Relaxed crystal structures

PbIn2S4 (Pnma), relaxed in r2SCAN+rVV10:
{"group": "Pnma", "cell": {"a": 11.745, "b": 3.854, "c": 13.743}, "sites": [["Pb", "4c", 0.2469, 0.25, 0.1629], ["In", "4c", 0.0672, 0.25, 0.3891], ["In", "4c", 0.0803, 0.25, 0.9005], ["S", "4c", 0.0894, 0.25, 0.5735], ["S", "4c", 0.2943, 0.25, 0.8364], ["S", "4c", 0.3757, 0.25, 0.5278], ["S", "4c", 0.4671, 0.25, 0.2816]]}

TlIn3S5 (C2/m), relaxed in r2SCAN+rVV10:
{"group": "C2/m", "cell": {"a": 20.299, "b": 3.834, "c": 12.871, "beta": 121.57}, "sites": [["Tl", "4i", 0.2393, 0, 0.3062], ["In", "2a", 0, 0, 0], ["In", "2c", 0, 0, 0.5], ["In", "4i", 0.3366, 0, 0.1002], ["In", "4i", 0.4538, 0, 0.6966], ["S", "4i", 0.0706, 0, 0.8854], ["S", "4i", 0.1151, 0, 0.4498], ["S", "4i", 0.2408, 0, 0.8708], ["S", "4i", 0.4104, 0, 0.8445], ["S", "4i", 0.4343, 0, 0.3442]]}

BiIn2GaS6 (P21/m), relaxed in r2SCAN+rVV10:
{"group": "P2_1/m", "cell": {"a": 11.176, "b": 3.799, "c": 12.28, "beta": 116.78}, "sites": [["Bi", "2e", 0.0938, 0.25, 0.3879], ["In", "2e", 0.2401, 0.25, 0.7764], ["In", "2e", 0.4496, 0.25, 0.3561], ["Ga", "2e", 0.6679, 0.25, 0.9063], ["S", "2e", 0.0108, 0.25, 0.7805], ["S", "2e", 0.237, 0.25, 0.1308], ["S", "2e", 0.4591, 0.25, 0.7341], ["S", "2e", 0.6419, 0.25, 0.0769], ["S", "2e", 0.656, 0.25, 0.5686], ["S", "2e", 0.8591, 0.25, 0.396]]}

LiInS2 (R-3m), relaxed in r2SCAN+rVV10:
{"group": "R-3m", "cell": {"a": 3.735, "c": 18.403}, "sites": [["Li", "3a", 0, 0, 0], ["In", "3b", 0, 0, 0.5], ["S", "6c", 0, 0, 0.2481]]}
